Relaxed structures from a DFT study of the aqueous equilibrium [Al(H2O)6]³⁺ + C6H8N3O2⁻ ⇌ [Al(C6H8N3O2)(H2O)3]²⁺ + 3 H2O; ligand, in any protonation state: L-histidinate

They can include metastable forms and fragments. Learned potentials proposed many of the starting structures.

A dissolved species (1 Al, 6 C, 16 H, 3 N and 6 O atoms, charge +2, singlet), relaxed in B3LYP-D4 in a continuum of water:
32
pbc="F F F"
Al -0.175 0.26 2.635
N -1.925 0.625 -2.419
C -1.819 -0.222 -1.197
C -0.924 -1.452 -1.445
C 0.508 -1.136 -1.733
C 1.165 -1.064 -2.936
N 2.466 -0.707 -2.656
C 2.612 -0.562 -1.335
N 1.44 -0.815 -0.758
C -1.34 0.626 -0.022
O -1.23 -0.018 1.073
O -1.076 1.83 -0.186
H -2.304 0.083 -3.208
H -2.55 1.429 -2.266
H -2.834 -0.575 -0.967
H -1.339 -2.013 -2.294
H -1.002 -2.095 -0.559
H 0.814 -1.241 -3.949
H 3.532 -0.289 -0.823
O -0.238 2.108 2.25
O 1.165 -0.619 1.888
O -1.353 -0.392 3.753
O 0.932 0.719 4.217
H -1.011 1.004 -2.71
H 3.211 -0.579 -3.342
H 1.295 -0.772 0.301
H 0.448 2.734 2.534
H -0.505 2.289 1.297
H 1.978 -0.768 2.388
H -2.183 -0.7 3.368
H 1.761 1.215 4.109
H 0.481 1.095 4.992

A dissolved species (1 Al, 6 C, 14 H, 3 N and 5 O atoms, charge +2, singlet), relaxed in B3LYP-D4 in a continuum of water:
29
pbc="F F F"
Al 0.389 1.072 -0.196
N -1.371 0.6 -1.03
C -2.149 -0.038 0.064
C -1.79 -1.527 0.154
C -0.327 -1.804 0.358
C 0.275 -2.988 0.704
N 1.629 -2.74 0.722
C 1.839 -1.455 0.407
N 0.673 -0.851 0.176
C -1.792 0.703 1.365
O -2.537 0.671 2.34
O -0.646 1.315 1.335
H -1.322 -0.019 -1.846
H -1.853 1.445 -1.351
H -3.228 0.056 -0.111
H -2.13 -2.005 -0.78
H -2.371 -1.984 0.968
H -0.142 -3.964 0.933
H 2.819 -0.989 0.358
O 1.433 0.941 -1.802
O 0.134 2.943 -0.701
O 1.986 1.531 0.776
H 2.359 -3.416 0.944
H 1.33 1.557 -2.548
H 1.665 0.073 -2.173
H 0.889 3.482 -0.993
H -0.379 3.495 -0.085
H 2.713 2.005 0.337
H 1.905 1.889 1.676

A dissolved species (1 Al, 6 C, 16 H, 3 N and 6 O atoms, charge +2, singlet), relaxed in B3LYP-D4 in a continuum of water:
32
pbc="F F F"
Al -0.875 -1.502 0.266
N 1.513 2.2 -1.943
C 1.612 0.8 -1.439
C 1.883 0.764 0.076
C 0.692 1.109 0.917
C 0.488 2.255 1.645
N -0.751 2.127 2.227
C -1.276 0.947 1.86
N -0.433 0.296 1.062
C 0.329 0.046 -1.778
O 0.235 -1.098 -1.195
O -0.538 0.549 -2.495
H 0.794 2.739 -1.438
H 2.409 2.694 -1.831
H 2.45 0.328 -1.972
H 2.697 1.467 0.304
H 2.25 -0.242 0.318
H 1.119 3.127 1.796
H -2.25 0.588 2.18
O 0.715 -2.275 1.142
O -2.365 -0.743 -0.81
O -1.188 -3.225 -0.682
O -1.929 -1.975 1.612
H 1.262 2.222 -2.941
H -1.201 2.804 2.841
H 1.494 -2.489 0.604
H 0.566 -3.025 1.741
H -2.074 -0.204 -1.579
H -3.051 -0.236 -0.346
H -1.314 -4.024 -0.144
H -0.591 -3.466 -1.409
H -2.671 -2.558 1.41

A dissolved species (1 Al, 6 C, 16 H, 3 N and 6 O atoms, charge +2, singlet), relaxed in B3LYP-D4 in a continuum of water:
32
pbc="F F F"
Al -0.2 0.373 2.618
N -1.98 0.521 -2.439
C -1.833 -0.28 -1.19
C -0.9 -1.488 -1.404
C 0.523 -1.135 -1.696
C 1.183 -1.062 -2.897
N 2.471 -0.662 -2.617
C 2.607 -0.492 -1.299
N 1.442 -0.771 -0.722
C -1.361 0.624 -0.054
O -1.258 0.033 1.072
O -1.084 1.815 -0.276
H -2.64 1.3 -2.31
H -1.085 0.931 -2.745
H -2.834 -0.657 -0.935
H -1.296 -2.085 -2.238
H -0.96 -2.108 -0.5
H 0.842 -1.266 -3.908
H 3.516 -0.184 -0.787
O -0.23 2.196 2.14
O 1.133 -0.556 1.917
O -1.375 -0.239 3.762
O 0.862 0.978 4.189
H -2.336 -0.064 -3.208
H 3.214 -0.522 -3.302
H 1.288 -0.718 0.335
H 0.446 2.84 2.408
H -0.494 2.339 1.181
H 1.953 -0.65 2.418
H -2.179 -0.621 3.386
H 1.815 1.14 4.092
H 0.748 0.47 5.009

A dissolved species with 12 outer waters (1 Al, 6 C, 40 H, 3 N and 18 O atoms, charge +2, singlet), relaxed in B3LYP-D4 in a continuum of water:
68
pbc="F F F"
Al -1.061 0.15 2.418
N -2.473 0.779 -2.637
C -2.882 0.05 -1.409
C -2.55 -1.448 -1.505
C -1.13 -1.779 -1.828
C -0.608 -2.287 -2.991
N 0.752 -2.407 -2.813
C 1.063 -1.984 -1.587
N -0.056 -1.604 -0.97
C -2.326 0.749 -0.161
O -2.175 0.002 0.857
O -2.091 1.975 -0.184
H -2.863 1.741 -2.644
H -1.429 0.87 -2.712
H -3.977 0.14 -1.33
H -3.177 -1.883 -2.295
H -2.851 -1.916 -0.558
H -1.1 -2.57 -3.917
H 2.061 -1.957 -1.157
O -1.315 1.997 2.344
O 0.303 -0.439 1.44
O -2.107 -0.912 3.37
O -0.019 0.463 4.023
H -2.82 0.289 -3.493
H 1.437 -2.779 -3.515
H -0.04 -1.201 0.007
H -0.666 2.656 2.755
H -1.585 2.296 1.435
H 1.128 -0.709 1.896
H -2.834 -1.346 2.905
H 0.889 0.854 3.943
H 0.005 -0.298 4.655
O -3.385 -0.588 -4.95
H -4.172 -0.189 -5.354
H -2.72 -0.583 -5.658
O 2.374 1.652 3.686
H 2.781 1.92 2.821
H 3.023 1.859 4.402
O -3.415 3.5 -2.108
H -2.923 3.202 -1.315
H -2.864 4.195 -2.501
O 2.577 -3.426 -4.603
H 2.579 -2.994 -5.47
H 2.366 -4.375 -4.785
O -0.578 -1.81 5.369
H -1.307 -1.661 4.71
H -0.986 -1.687 6.239
O 3.317 2.293 1.237
H 3.51 3.235 1.12
H 2.518 2.119 0.679
O 0.391 3.611 3.472
H 1.165 3.016 3.609
H 0.709 4.314 2.884
O 4.1 2.167 5.745
H 5.029 1.976 5.538
H 4.099 3.1 6.014
O 0.33 1.083 -2.772
H 0.563 1.885 -3.264
H 0.636 1.253 -1.849
O 1.051 1.609 -0.151
H 0.789 0.839 0.426
H 0.352 2.263 0.01
O 2.668 -1.066 2.822
H 2.716 -0.167 3.21
H 3.448 -1.132 2.251
O 1.966 -6.086 -4.941
H 2.64 -6.59 -5.424
H 1.149 -6.231 -5.445

A dissolved species with 12 outer waters (1 Al, 6 C, 38 H, 3 N and 17 O atoms, charge +2, singlet), relaxed in B3LYP-D4 in a continuum of water:
65
pbc="F F F"
Al -0.838 0.227 -0.882
N -2.439 -0.042 -2.102
C -3.564 -0.422 -1.213
C -3.524 -1.934 -0.951
C -2.222 -2.434 -0.388
C -1.956 -3.659 0.175
N -0.622 -3.653 0.512
C -0.107 -2.466 0.172
N -1.042 -1.695 -0.385
C -3.386 0.371 0.09
O -4.337 0.64 0.834
O -2.171 0.701 0.348
H -2.304 -0.751 -2.828
H -2.672 0.829 -2.596
H -4.534 -0.164 -1.657
H -3.728 -2.435 -1.912
H -4.348 -2.206 -0.277
H -2.6 -4.515 0.358
H 0.925 -2.185 0.343
O 0.435 -0.117 -2.237
O -0.734 2.114 -1.373
O 0.492 0.451 0.462
H -0.071 -4.415 0.956
H 1.019 0.643 -2.483
H 1.02 -0.943 -2.237
H 0.121 2.392 -1.788
H -0.931 2.767 -0.621
H 1.309 0.997 0.273
H 0.167 0.744 1.357
O 1.185 3.583 1.92
H 1.521 4.218 2.57
H 0.762 2.858 2.437
O 2.098 -2.12 -2.263
H 2.588 -1.978 -1.418
H 1.678 -2.989 -2.173
O 3.405 -3.871 1.616
H 3.713 -3.639 2.505
H 3.367 -3.016 1.128
O -2.884 2.818 -3.1
H -2.591 3.02 -4.001
H -2.061 2.766 -2.574
O 1.733 2.227 -2.408
H 2.186 2.787 -3.055
H 2.231 2.276 -1.553
O 3.356 -1.513 0.119
H 2.834 -0.789 0.503
H 4.245 -1.141 0.006
O -2.847 2.501 2.481
H -3.375 2.949 3.159
H -3.454 1.873 2.029
O -0.301 1.453 2.83
H -1.238 1.768 2.809
H -0.207 0.93 3.64
O 1.18 -5.489 1.617
H 1.017 -5.754 2.534
H 1.982 -4.909 1.654
O 2.583 2.052 0.12
H 3.465 1.749 0.444
H 2.251 2.716 0.769
O 5.048 1.246 1.022
H 5.001 0.485 1.622
H 5.642 0.958 0.311
O -1.236 3.82 0.538
H -1.852 3.419 1.191
H -0.382 3.894 1.02

A dissolved species with 12 outer waters (1 Al, 6 C, 42 H, 3 N and 19 O atoms, charge +2, singlet), relaxed in B3LYP-D4 in a continuum of water:
71
pbc="F F F"
Al -0.33 -0.3 1.783
N -2.39 0.264 -3.135
C -2.088 -0.673 -2.028
C -1.227 -1.873 -2.476
C 0.189 -1.536 -2.814
C 0.798 -1.409 -4.038
N 2.11 -1.062 -3.806
C 2.307 -0.974 -2.489
N 1.163 -1.257 -1.866
C -1.39 0.078 -0.901
O -1.402 -0.531 0.214
O -0.811 1.153 -1.147
H -3.017 1.008 -2.755
H -1.54 0.712 -3.497
H -3.049 -1.057 -1.661
H -1.7 -2.339 -3.351
H -1.25 -2.609 -1.659
H 0.4 -1.545 -5.039
H 3.245 -0.716 -2.003
O 0.112 1.536 1.261
O 1.113 -1 0.82
O -1.77 0.38 2.728
O 0.876 -0.081 3.318
H -2.872 -0.228 -3.925
H 2.847 -0.902 -4.536
H 1.067 -1.211 -0.804
H 1.009 1.913 1.504
H -0.039 1.599 0.278
H 1.938 -0.522 0.983
H -2.381 -0.291 3.061
H 1.288 -0.904 3.694
H 0.488 0.433 4.066
O -0.85 -2.114 2.335
H -0.971 -2.233 3.32
H -0.2 -2.808 2.08
O 1.475 -3.431 1.727
H 1.485 -2.547 1.248
H 1.774 -4.107 1.103
O -4.075 1.851 -1.505
H -4.281 2.773 -1.721
H -3.783 1.87 -0.56
O -0.836 -2.425 4.989
H -1.181 -3.269 5.317
H 0.14 -2.535 4.962
O -3.378 1.984 1.186
H -2.817 1.34 1.695
H -2.9 2.826 1.313
O -0.669 1.544 4.818
H -1.098 1.321 5.657
H -1.25 1.17 4.086
O 0.544 3.884 3.96
H -0.109 4.129 3.271
H 0.133 3.091 4.377
O 2.276 2.751 2.153
H 1.759 3.182 2.883
H 2.904 2.162 2.598
O 1.839 -2.427 4.24
H 2.709 -2.501 4.659
H 1.883 -2.943 3.4
O 5.613 1.492 -4.901
H 5.383 2.328 -5.337
H 5.506 1.676 -3.954
O -1.32 3.933 1.795
H -0.837 3.104 1.588
H -1.094 4.54 1.074
O 4.019 -0.595 -5.732
H 4.609 0.144 -5.444
H 4.611 -1.346 -5.892
O -3.698 -1.181 -5.164
H -3.822 -0.717 -6.008
H -3.183 -1.971 -5.393
